Computed properties of SrNi3O4 (Pm-3n)

SrNi3O4 was derived from CaNi3O4 (Pm-3n; itself a constructed crystal) by replacing Ca by Sr.

Method
The geometry is from r2SCAN (VASP, 520 eV cutoff) under symmetry constraints. Values from PBEsol (VASP), the machine-learned potential CHGNet 0.3.0 and OFR2 (VASP) follow a separate relaxation.

Computing times, on virtual CPUs of a shared Intel Xeon server
Method | k-points | One run
r2SCAN (VASP) | 6×6×6 | not given
r2SCAN (GPAW) | 6×6×6 | 32 min on 6 CPUs
PBEsol (VASP) | 6×6×6 | not given
OFR2 (VASP) | 6×6×6 | not given
HSE06 (VASP) | 3×3×3 | not given
HSE03 (VASP) | 3×3×3 | not given
CHGNet 0.3.0 | n/a | under 1 s on 1 CPU
PBEsol+DMFT (w2dynamics) | 8×8×8 | not given
One run is the wall time to compute the 16-atom cell from scratch, at fixed geometry with those k-points, plus any analysis of its bands, orbitals and charges, which differs between methods. DMFT's k-points and times are for primitive cells, which can have fewer atoms, and one run covers its bands and all the iterations of its loop.

The properties listed below are for a state with no moment on Ni. OFR2 is an orbital-free form of r2SCAN, made for metals, which takes the density's Laplacian in place of the kinetic energy density. The density of states is a broadened average over interpolated bands, and can be 20% or more from the value at the Fermi level itself.

Structure
The crystal is cubic (Pm-3n). Its primitive cell in extended XYZ format, in Å:
16
Lattice="5.5388 0 0 0 5.5388 0 0 0 5.5388" pbc="T T T"
O 1.385 1.385 1.385
O 4.154 4.154 4.154
O 1.385 4.154 4.154
O 4.154 1.385 1.385
O 4.154 4.154 1.385
O 1.385 1.385 4.154
O 4.154 1.385 4.154
O 1.385 4.154 1.385
Sr 0 0 0
Sr 2.769 2.769 2.769
Ni 1.385 0 2.769
Ni 4.154 0 2.769
Ni 2.769 4.154 0
Ni 2.769 1.385 0
Ni 0 2.769 4.154
Ni 0 2.769 1.385

Properties
Formation energy (eV/atom): r2SCAN gives −1.478, PBEsol gives −1.332
Volume per atom (Å³): r2SCAN gives 10.62, PBEsol gives 10.46, CHGNet 0.3.0 gives 11.98, OFR2 gives 10.49
Bulk modulus (GPa): CHGNet 0.3.0 gives 135
Density of states within 0.4 eV of E_F (states/eV per atom): r2SCAN gives 0.35, PBEsol gives 0.54, OFR2 gives 0.41

It has no band gap in r2SCAN, and the states at the Fermi level are mainly Ni d. Dynamical mean-field theory (PBEsol+DMFT in w2dynamics; U = 8.9 eV and J = 0.93 eV on Ni d; a static U of 8 eV on O p) describes the paramagnet at 600 K. Such results depend on U and J, and a gap is typically 0.6 eV off. The paramagnet is an insulator, whose states are 41% Ni d just below the gap and 77% just above. It has a gap of about 1.4 eV and unscreened d moments of up to 1.8 μB.

Stability
At 0 K, CHGNet 0.3.0 finds no imaginary vibration at the zone centre.